Relaxed surfaces of CsAgSn2 (Fd-3m)

Miller indices refer to the conventional cell with roughly a = 13.2 Å. A slab's termination, or an adsorbate's site, needn't be the most stable one. Unless it was free, the lattice is the bulk crystal's, which may come from another functional.

A (110) slab (12 Ag, 12 Cs and 24 Sn atoms), relaxed in r2SCAN:
48
Lattice="9.3681 0 0 0 13.2485 0 0 0 30.4322" pbc="T T F"
Cs 2.342 10.61 7.885
Ag 7.026 9.945 8.485
Sn 2.342 0.822 8.914
Sn 7.026 12.74 8.948
Sn 0.825 2.751 10.508
Sn 3.859 2.751 10.508
Ag 0.062 13.209 10.502
Ag 4.622 13.209 10.502
Sn 5.34 10.443 10.574
Sn 8.712 10.443 10.574
Cs 4.731 6.551 10.697
Cs 9.321 6.551 10.697
Sn 7.026 12.569 11.991
Sn 2.342 0.542 12.094
Cs 7.026 3.167 12.715
Ag 7.026 9.792 12.792
Ag 2.342 3.291 12.883
Cs 2.342 9.928 12.956
Sn 2.342 6.056 13.662
Sn 7.026 7.075 13.684
Sn 0.783 3.855 15.216
Sn 3.901 3.855 15.216
Ag 0.021 6.613 15.216
Ag 4.663 6.613 15.216
Sn 5.504 9.33 15.216
Sn 8.548 9.33 15.216
Cs 4.706 13.234 15.216
Cs 9.347 13.234 15.216
Sn 7.026 7.075 16.748
Sn 2.342 6.056 16.77
Ag 2.342 3.291 17.549
Cs 2.342 9.928 17.476
Ag 7.026 9.792 17.64
Cs 7.026 3.167 17.717
Sn 2.342 0.542 18.339
Sn 7.026 12.569 18.442
Cs 4.731 6.551 19.735
Cs 9.321 6.551 19.735
Sn 0.825 2.751 19.925
Sn 3.859 2.751 19.925
Sn 5.34 10.443 19.858
Sn 8.712 10.443 19.858
Ag 0.062 13.209 19.93
Ag 4.622 13.209 19.93
Sn 2.342 0.822 21.519
Sn 7.026 12.74 21.484
Ag 7.026 9.945 21.947
Cs 2.342 10.61 22.548

A (110) slab (12 Ag, 12 Cs and 24 Sn atoms), relaxed in r2SCAN with the first 16 atoms held:
48
Lattice="9.3681 0 0 0 13.2485 0 0 0 29.6451" pbc="T T F"
Ag 2.342 3.312 12.874
Cs 7.026 3.312 12.874
Cs 2.342 9.936 12.874
Ag 7.026 9.936 12.874
Sn 2.342 6.068 13.661
Sn 7.026 7.181 13.661
Cs 0 0 15.216
Cs 4.684 0 15.216
Sn 0.787 3.869 15.216
Sn 3.897 3.869 15.216
Ag 0 6.624 15.216
Ag 4.684 6.624 15.216
Sn 5.471 9.38 15.216
Sn 8.581 9.38 15.216
Sn 2.342 6.068 16.771
Sn 7.026 7.181 16.771
Cs 7.026 2.771 7.917
Cs 2.342 10.478 7.917
Sn 2.342 0.871 8.849
Ag 2.342 4.302 8.756
Ag 7.026 8.947 8.756
Sn 7.026 12.378 8.849
Ag 0 0 10.375
Ag 4.684 0 10.375
Sn 0.763 2.794 10.528
Sn 3.921 2.794 10.528
Sn 5.447 10.455 10.528
Sn 8.605 10.455 10.528
Cs 0 6.624 10.667
Cs 4.684 6.624 10.667
Sn 2.342 0.549 11.981
Sn 7.026 12.699 11.981
Ag 2.342 3.354 17.579
Ag 7.026 9.894 17.579
Cs 7.026 3.191 17.824
Cs 2.342 10.058 17.824
Sn 2.342 0.626 18.218
Sn 7.026 12.623 18.218
Ag 0 0 19.714
Ag 4.684 0 19.714
Cs 0 6.624 19.785
Cs 4.684 6.624 19.785
Sn 0.864 2.721 19.998
Sn 3.82 2.721 19.998
Sn 5.548 10.528 19.998
Sn 8.504 10.528 19.998
Sn 2.342 0.453 21.337
Sn 7.026 12.796 21.337

A (100) slab (8 Ag, 8 Cs and 16 Sn atoms), relaxed in r2SCAN:
32
Lattice="9.3681 0 0 0 9.3681 0 0 0 27.4294" pbc="T T F"
Sn 7.026 1.359 8.001
Sn 7.026 8.009 8.001
Cs 0.108 4.684 8.532
Cs 4.576 4.684 8.532
Ag 4.792 0 9.06
Ag 9.26 0 9.06
Sn 2.342 1.499 9.337
Sn 2.342 7.869 9.337
Sn 0.85 0 11.695
Sn 3.834 0 11.695
Cs 7.026 2.31 11.885
Cs 7.026 7.058 11.885
Ag 2.342 2.389 12.057
Ag 2.342 6.979 12.057
Sn 0.779 4.684 12.608
Sn 3.905 4.684 12.608
Sn 2.342 3.121 14.821
Sn 2.342 6.247 14.821
Ag 0.047 4.684 15.372
Ag 4.637 4.684 15.372
Cs 4.716 0 15.545
Cs 9.336 0 15.545
Sn 7.026 3.192 15.735
Sn 7.026 6.176 15.735
Sn 5.527 4.684 18.093
Sn 8.525 4.684 18.093
Ag 7.026 2.234 18.369
Ag 7.026 7.134 18.369
Cs 2.342 2.45 18.898
Cs 2.342 6.918 18.898
Sn 5.667 0 19.428
Sn 8.385 0 19.428

A (111) slab (8 Ag, 8 Cs and 16 Sn atoms), relaxed in r2SCAN with the first 12 atoms held:
32
Lattice="9.3681 0 0 -4.6841 8.113 0 0 0 29.4445" pbc="T T F"
Ag 0 0 12.015
Ag 4.684 0 12.015
Ag -2.342 4.057 12.015
Cs 2.342 4.057 12.015
Sn 7.026 1.352 12.963
Sn 2.342 0.443 13.605
Sn -0.787 5.863 13.605
Sn 5.471 5.863 13.605
Cs 0 2.704 15.839
Cs 4.684 2.704 15.839
Ag -2.342 6.761 15.839
Cs 2.342 6.761 15.839
Ag 7.026 1.352 8.124
Cs 2.342 1.256 8.288
Cs -0.083 5.457 8.288
Cs 4.767 5.457 8.288
Sn -0.802 2.241 10.381
Sn 5.486 2.241 10.381
Sn 2.342 7.687 10.381
Sn -2.342 6.761 11.061
Sn -2.342 4.955 18.051
Sn -3.906 7.664 18.051
Sn -0.778 7.664 18.051
Sn 2.342 4.057 18.592
Ag 2.342 1.375 19.558
Ag 0.019 5.397 19.558
Ag 4.665 5.397 19.558
Cs 7.026 1.352 20.392
Sn -2.342 6.761 20.594
Sn 0.86 3.201 21.209
Sn 3.824 3.201 21.209
Sn 2.342 5.768 21.209

A (210) slab (16 Ag, 16 Cs and 32 Sn atoms), relaxed in r2SCAN:
64
Lattice="13.2485 0 0 -6.6243 14.8123 0 0 0 29.7111" pbc="T T F"
Ag 2.786 9.172 8.411
Cs 2.536 2.388 9.11
Sn 0.139 9.351 9.075
Sn -2.548 13.042 9.301
Cs 6.708 11.987 9.772
Sn 2.695 11.334 10.057
Ag -0.036 12.006 10.065
Sn -0.588 14.752 10.21
Sn -0.58 4.601 10.348
Cs 10.137 0.162 10.853
Sn 2.761 8.049 10.899
Ag 0.021 7.333 11.112
Sn -2.72 6.494 11.172
Cs 6.699 7.465 11.307
Ag -3.052 14.61 11.587
Sn 0.732 0.218 11.937
Sn 0.759 9.986 12.003
Sn 10.539 3.695 12.244
Cs -3.095 10.367 12.256
Ag 0.058 2.963 12.646
Ag 3.524 10.274 12.586
Cs 6.605 2.954 12.78
Sn 2.82 2.161 13.033
Sn -0.592 5.673 13.316
Sn 6.207 10.621 13.398
Ag 9.884 5.885 13.931
Cs 0.037 13.375 13.966
Cs 3.247 5.879 14.106
Ag 6.615 13.345 14.091
Sn -3.891 14.034 14.183
Sn 3.925 12.551 14.326
Sn 7.156 6.174 14.842
Sn 0.531 1.233 14.87
Sn 3.925 9.667 15.385
Sn 9.357 8.185 15.528
Cs 9.871 1.528 15.605
Ag 6.615 8.874 15.62
Cs 0.037 8.844 15.745
Ag 3.26 1.522 15.78
Sn 6.207 11.598 16.313
Sn 6.033 1.733 16.395
Sn 9.444 5.245 16.678
Cs -0.019 4.452 16.931
Ag 6.683 4.443 17.065
Ag 3.524 11.944 17.125
Sn 3.915 3.711 17.467
Cs -3.095 11.852 17.456
Sn 0.759 12.233 17.708
Sn 7.357 7.188 17.774
Ag -3.052 7.608 18.125
Cs -6.549 14.754 18.404
Sn 3.904 0.912 18.539
Ag 6.645 0.073 18.599
Sn 2.761 14.17 18.812
Cs 3.513 7.244 18.858
Sn 6.044 2.806 19.363
Sn -0.588 7.466 19.501
Ag -0.036 10.212 19.646
Sn 2.695 10.884 19.654
Cs 6.708 10.231 19.939
Sn -2.548 9.176 20.41
Cs 9.16 5.018 20.601
Sn 0.139 12.867 20.636
Ag 2.786 13.047 21.301

A (511) slab (20 Ag, 20 Cs and 40 Sn atoms), relaxed in r2SCAN with the first 28 atoms held:
80
Lattice="9.3681 0 0 -4.6841 24.3391 0 0 0 29.2303" pbc="T T F"
Sn 7.026 7.67 12.433
Sn 7.026 10.662 13.279
Sn -0.787 18.779 13.289
Sn 5.471 18.779 13.289
Ag 0 9.014 13.391
Ag 4.684 9.014 13.391
Ag -2.342 21.184 13.391
Cs 2.342 21.184 13.391
Sn 2.342 7.367 13.504
Sn -3.897 23.589 13.493
Sn -0.787 23.589 13.493
Sn 2.342 10.359 14.35
Ag 2.342 1.352 14.666
Cs 7.026 1.352 14.666
Cs 0 13.522 14.666
Cs 4.684 13.522 14.666
Sn -2.342 16.684 14.982
Sn 0.787 3.454 15.839
Sn 3.897 3.454 15.839
Sn -2.342 19.677 15.829
Ag 2.342 5.859 15.941
Cs 7.026 5.859 15.941
Ag 0 18.029 15.941
Ag 4.684 18.029 15.941
Sn 0.787 8.264 16.043
Sn 3.897 8.264 16.043
Sn 2.342 16.381 16.053
Sn 2.342 19.374 16.9
Cs 2.342 2.716 7.824
Sn 5.555 0.623 8.218
Sn 8.497 0.623 8.218
Sn -0.978 5.521 8.19
Sn 5.662 5.521 8.19
Sn -2.342 13.768 8.48
Ag 7.026 3.104 8.643
Sn -2.342 16.55 9.224
Cs 2.342 7.729 9.342
Cs -0.241 19.932 9.52
Cs 4.925 19.932 9.52
Ag 7.026 7.48 9.68
Sn 2.342 22.918 9.825
Cs 2.342 12.189 10.284
Sn -0.824 9.758 10.703
Sn 5.508 9.758 10.703
Sn 7.026 1.476 10.881
Ag -2.342 12.217 10.894
Sn -0.778 14.626 10.947
Sn 5.462 14.626 10.947
Ag 0.009 24.274 10.861
Ag 4.675 24.274 10.861
Sn -2.342 22.712 10.962
Sn 2.342 1.329 11.792
Cs -0.004 4.494 11.954
Cs 4.688 4.494 11.954
Ag -2.342 16.692 12.108
Cs 2.342 16.681 12.188
Cs 7.026 10.342 16.916
Cs -0.056 22.654 17.234
Cs 4.74 22.654 17.234
Ag 2.342 10.284 17.292
Sn 2.342 1.402 17.608
Ag -0.093 2.751 18.367
Ag 4.777 2.751 18.367
Sn 2.342 4.301 18.416
Sn 0.759 12.267 18.506
Sn 3.925 12.267 18.506
Ag 2.342 14.646 18.53
Sn 0.651 16.885 18.507
Sn 4.033 16.885 18.507
Sn 7.026 1.177 18.923
Ag 2.342 18.781 19.544
Cs -2.342 18.962 19.507
Sn 7.026 3.811 19.654
Cs 0.088 7.141 19.844
Cs 4.596 7.141 19.844
Cs -2.342 14.211 20.145
Ag -0.978 10.754 20.182
Ag 5.662 10.754 20.182
Sn 2.342 10.386 20.32
Sn 2.342 13.199 20.991
